Relaxed structures from a DFT study of the aqueous equilibrium [Ge(HO2)(OH)3(H2O)] ⇌ [Ge(HO2)(OH)4]⁻ + H⁺; ligand, in any protonation state: peroxide

They can include metastable forms and fragments. Learned potentials proposed many of the starting structures.

A dissolved species (1 Ge, 4 H and 5 O atoms, singlet), relaxed in B3LYP-D4 in a continuum of water:
10
pbc="F F F"
Ge -0.372 -0.183 -0.216
O 0.603 -0.959 1.105
O 1.23 0.108 1.866
O 0.631 0.818 -1.278
O -1.062 -1.513 -1.147
O -1.659 0.695 0.616
H 0.997 1.597 -0.826
H -2.111 1.334 0.039
H -0.414 -1.944 -1.73
H 2.158 0.048 1.571

A dissolved species (1 Ge, 4 H and 5 O atoms, singlet), relaxed in B3LYP-D4 in a continuum of water:
10
pbc="F F F"
Ge -0.173 0.39 0.074
O -1.24 -1.023 0.461
O -0.657 -2.193 -0.168
O -1.151 1.678 0.778
O -0.004 0.66 -1.668
O 1.382 0.101 0.873
H 2.136 0.416 0.345
H 0.675 0.092 -2.07
H -0.701 2.539 0.782
H -0.266 -2.66 0.594

A dissolved species (1 Ge, 4 H and 5 O atoms, singlet), relaxed in B3LYP-D4 in a continuum of water:
10
pbc="F F F"
Ge 0.189 0.113 -0.366
O -1.197 -1.045 -0.512
O -1.509 -1.515 0.825
O 0.309 0.631 -2.048
O -0.205 1.506 0.654
O 1.579 -0.807 0.231
H -2.336 -1.035 1.02
H 1.13 1.116 -2.24
H -0.1 1.322 1.603
H 2.14 -0.287 0.832

A dissolved species (1 Ge, 6 H and 6 O atoms, singlet), relaxed in B3LYP-D4 in a continuum of water:
13
pbc="F F F"
Ge 0.107 -0.322 -0.014
O 1.66 -0.712 2.169
O 0.999 -1.478 1.131
O 1.439 0.715 -0.602
O -0.983 0.923 -1.558
O -0.991 0.384 1.202
O -0.456 -1.69 -1.006
H 1.03 -0.773 2.909
H 2.275 0.459 -0.179
H -1.954 0.918 -1.507
H -0.724 1.86 -1.566
H -1.521 1.115 0.847
H -0.883 -1.399 -1.826

A dissolved species with 12 outer waters (1 Ge, 28 H and 17 O atoms, singlet), relaxed in B3LYP-D4 in a continuum of water:
46
pbc="F F F"
Ge -1.218 -1.203 -1.3
O -1.63 -2.956 -1.021
O -1.426 -3.303 0.37
O -1.622 -1.022 -2.996
O -2.262 -0.172 -0.302
O 0.491 -0.891 -0.991
H -2.31 -3.085 0.795
H -1.068 -0.316 -3.444
H -2.15 -0.307 0.68
H 0.656 -0.385 -0.144
O 0.293 -2.113 2.274
H 0.682 -1.27 1.935
H -0.201 -2.487 1.515
O -2.01 -0.37 2.396
H -1.629 0.532 2.496
H -1.257 -0.977 2.552
O -1.569 2.473 -0.356
H -1.914 1.547 -0.418
H -2.309 3.049 -0.599
O 1.164 0.274 1.293
H 0.681 1.047 1.66
H 2.117 0.495 1.169
O 3.796 0.35 0.563
H 4.453 0.17 1.252
H 3.627 -0.526 0.13
O 3.05 -2.038 -0.604
H 2.922 -2.617 0.184
H 2.142 -1.767 -0.856
O -3.679 -2.537 1.573
H -3.967 -3.112 2.299
H -3.339 -1.728 2.004
O -0.704 2.081 2.2
H -1.052 2.407 1.334
H -0.655 2.85 2.787
O 2.589 -3.572 1.681
H 1.789 -3.093 2.006
H 3.262 -3.428 2.364
O 0.629 2.414 -2.071
H 0.843 3.336 -2.337
H -0.144 2.489 -1.465
O 1.312 4.994 -2.893
H 0.561 5.493 -3.253
H 1.638 5.543 -2.163
O -0.116 0.856 -4.141
H 0.157 1.47 -3.404
H -0.624 1.406 -4.755

A dissolved species with 12 outer waters (1 Ge, 30 H and 18 O atoms, singlet), relaxed in B3LYP-D4 in a continuum of water:
49
pbc="F F F"
Ge 0.574 -1.226 -0.854
O 1.761 -1.526 1.634
O 1.134 -2.299 0.582
O 2.176 -0.689 -1.456
O -0.178 -0.31 -2.566
O -0.333 -0.081 0.181
O -0.198 -2.725 -1.506
H 1.108 -1.638 2.386
H 2.914 -1.058 -0.901
H -1.175 -0.367 -2.578
H 0.03 0.663 -2.656
H -0.84 0.622 -0.291
H -0.352 -2.657 -2.461
O -2.138 -1.275 1.821
H -1.496 -0.786 1.248
H -2.777 -0.591 2.14
O 2.539 1.241 1.6
H 2.429 1.6 0.693
H 2.189 0.327 1.544
O -2.883 -2.506 -0.585
H -2.746 -2.122 0.313
H -1.977 -2.757 -0.866
O -2.834 2.858 1.397
H -2.533 2.56 0.504
H -3.465 3.573 1.227
O -2.85 -0.398 -2.296
H -2.981 -1.168 -1.678
H -3.469 -0.524 -3.031
O 4.181 -1.637 0.171
H 4.666 -0.84 0.489
H 3.537 -1.807 0.884
O -3.873 0.68 2.683
H -4.77 0.528 2.348
H -3.557 1.493 2.212
O -1.937 1.86 -0.974
H -1.27 2.22 -1.597
H -2.434 1.182 -1.484
O -0.09 -1.827 3.531
H -0.144 -2.744 3.841
H -0.915 -1.681 2.999
O 2.441 1.985 -1.121
H 3.302 2.311 -1.423
H 2.435 1.012 -1.318
O 5.225 0.688 1.295
H 4.291 0.971 1.464
H 5.574 1.34 0.668
O 0.238 2.339 -2.624
H 0.382 2.797 -3.466
H 1.093 2.385 -2.123

A dissolved species (1 Ge, 5 H and 6 O atoms, charge -1, singlet), relaxed in B3LYP-D4 in a continuum of water:
12
pbc="F F F"
Ge 0.282 0.204 -0.225
O -1.86 -1.527 0.4
O -1.594 -0.321 -0.371
O 0.058 0.023 1.582
O 0.835 -1.251 -1.162
O -0.224 1.739 -1.064
O 2.054 0.759 -0.125
H -1.46 -1.305 1.265
H 0.916 0.066 2.032
H 0.067 -1.793 -1.399
H -1.186 1.759 -1.193
H 2.113 1.647 0.258

A dissolved species (1 Ge, 5 H and 6 O atoms, charge -1, singlet), relaxed in B3LYP-D4 in a continuum of water:
12
pbc="F F F"
Ge 0.222 -0.394 -0.097
O -0.252 2.19 0.937
O 0.856 1.351 0.509
O -0.531 -0.751 1.523
O 1.969 -0.731 -0.476
O -0.836 0.515 -1.278
O -0.182 -2.092 -0.742
H -0.789 2.263 0.125
H -0.514 0.048 2.073
H 2.518 0.044 -0.28
H -1.373 -0.107 -1.791
H -1.088 -2.337 -0.504

A dissolved species (1 Ge, 5 H and 6 O atoms, charge -1, singlet), relaxed in B3LYP-D4 in a continuum of water:
12
pbc="F F F"
Ge 0.252 0.075 -0.258
O -2.467 -0.381 0.236
O -1.523 -0.435 -0.866
O 0.671 -0.169 -2.012
O 2.028 0.531 0.115
O 0.189 -1.351 0.881
O -0.36 1.653 0.418
H -2.185 -1.124 0.802
H 1.609 0.037 -2.145
H 1.012 -1.398 1.391
H 2.104 0.925 0.996
H -1.33 1.637 0.442

A dissolved species (1 Ge, 5 H and 6 O atoms, charge -1, singlet), relaxed in B3LYP-D4 in a continuum of water:
12
pbc="F F F"
Ge 0.181 0.173 -0.241
O -2.088 -1.067 0.903
O -1.647 -0.254 -0.226
O 1.282 -1.055 -1.003
O 0.84 1.722 0.45
O 0.373 -0.645 1.466
O -0.153 1.025 -1.865
H -1.252 -1.087 1.446
H 1.611 -1.659 -0.32
H 0.822 2.415 -0.229
H 0.518 0.031 2.146
H -0.485 0.4 -2.527

A dissolved species (1 Ge, 5 H and 6 O atoms, charge -1, singlet), relaxed in B3LYP-D4 in a continuum of water:
12
pbc="F F F"
Ge -0.022 -0.377 -0.279
O -0.113 0.584 2.387
O -0.276 -0.613 1.569
O 0.107 1.513 0.001
O -0.21 -2.222 -0.405
O 1.696 -0.41 -0.869
O -1.396 -0.236 -1.461
H 0.016 1.27 1.675
H -0.726 1.98 -0.166
H 0.439 -2.668 0.159
H 2.046 0.495 -0.894
H -1.561 0.683 -1.717

A dissolved species (1 Ge, 5 H and 6 O atoms, charge -1, singlet), relaxed in B3LYP-D4 in a continuum of water:
12
pbc="F F F"
Ge -0.122 -0.36 -0.29
O -0.434 0.603 2.359
O -0.505 -0.596 1.533
O 0.03 1.526 0.011
O -0.441 -2.184 -0.461
O 1.586 -0.553 -0.892
O -1.49 -0.061 -1.444
H 0.943 1.849 0.028
H -0.273 1.292 1.656
H 0.233 -2.697 0.008
H 2.067 0.286 -0.942
H -1.593 0.895 -1.566

A dissolved species (1 Ge, 5 H and 6 O atoms, charge -1, singlet), relaxed in B3LYP-D4 in a continuum of water:
12
pbc="F F F"
Ge 0.386 0.122 -0.137
O -2.047 -0.394 -1.469
O -0.605 -0.364 -1.657
O -1.194 -0.06 0.928
O 1.796 0.216 -1.346
O 1.345 -1.029 0.907
O 0.442 1.899 0.226
H -2.105 -0.286 -0.48
H -1.266 -0.936 1.338
H 2.616 -0.053 -0.908
H 0.887 -1.236 1.735
H -0.255 2.121 0.863

A dissolved species (1 Ge, 5 H and 6 O atoms, charge -1, singlet), relaxed in B3LYP-D4 in a continuum of water:
12
pbc="F F F"
Ge 0.123 -0.123 -0.244
O -1.483 0.827 -0.466
O -1.772 1.805 0.573
O 0.295 0.597 1.508
O -0.248 -0.725 -1.974
O 1.635 0.772 -0.698
O 0.251 -1.852 0.331
H -1.046 1.599 1.224
H -0.081 0.015 2.185
H -0.003 -1.659 -2.05
H 1.795 0.651 -1.647
H 0.534 -1.908 1.256

A dissolved species with 12 outer waters (1 Ge, 29 H and 18 O atoms, charge -1, singlet), relaxed in B3LYP-D4 in a continuum of water:
48
pbc="F F F"
Ge 0.696 -0.577 -0.3
O -0.621 -3.118 0.03
O -0.928 -1.756 -0.37
O 0.368 -0.319 1.468
O 1.681 -2.031 -0.76
O -0.204 0.542 -1.41
O 2.236 0.448 -0.431
H -0.664 -3.059 1.023
H 1.107 0.121 1.96
H 1.112 -2.813 -0.621
H -1.175 0.392 -1.563
H 2.105 1.374 -0.718
O -3.769 1.049 0.636
H -2.96 1.404 1.078
H -3.738 0.093 0.87
O 4.231 0.246 1.275
H 3.524 0.361 0.57
H 4.971 0.813 1.013
O -0.397 3.108 -0.458
H -1.077 3.577 -0.965
H -0.361 2.198 -0.848
O 1.16 1.491 -3.59
H 0.61 1.1 -2.867
H 0.525 1.91 -4.19
O 3.988 -2.524 0.734
H 3.174 -2.382 0.199
H 4.24 -1.615 0.996
O 2.198 3.125 -1.543
H 1.93 2.677 -2.376
H 1.339 3.355 -1.131
O -1.393 1.858 1.842
H -1.056 2.434 1.121
H -0.84 1.048 1.758
O -0.85 -2.433 2.668
H -0.372 -1.622 2.357
H -1.788 -2.211 2.513
O -2.671 -2.182 -2.404
H -1.992 -2.085 -1.688
H -3.329 -2.794 -2.043
O 2.27 0.839 3.073
H 3.09 0.727 2.532
H 2.133 1.797 3.125
O -3.196 -1.593 1.165
H -3.773 -2.298 0.838
H -2.417 -1.591 0.553
O -2.852 0.56 -1.943
H -3.028 -0.389 -2.122
H -3.239 0.746 -1.053
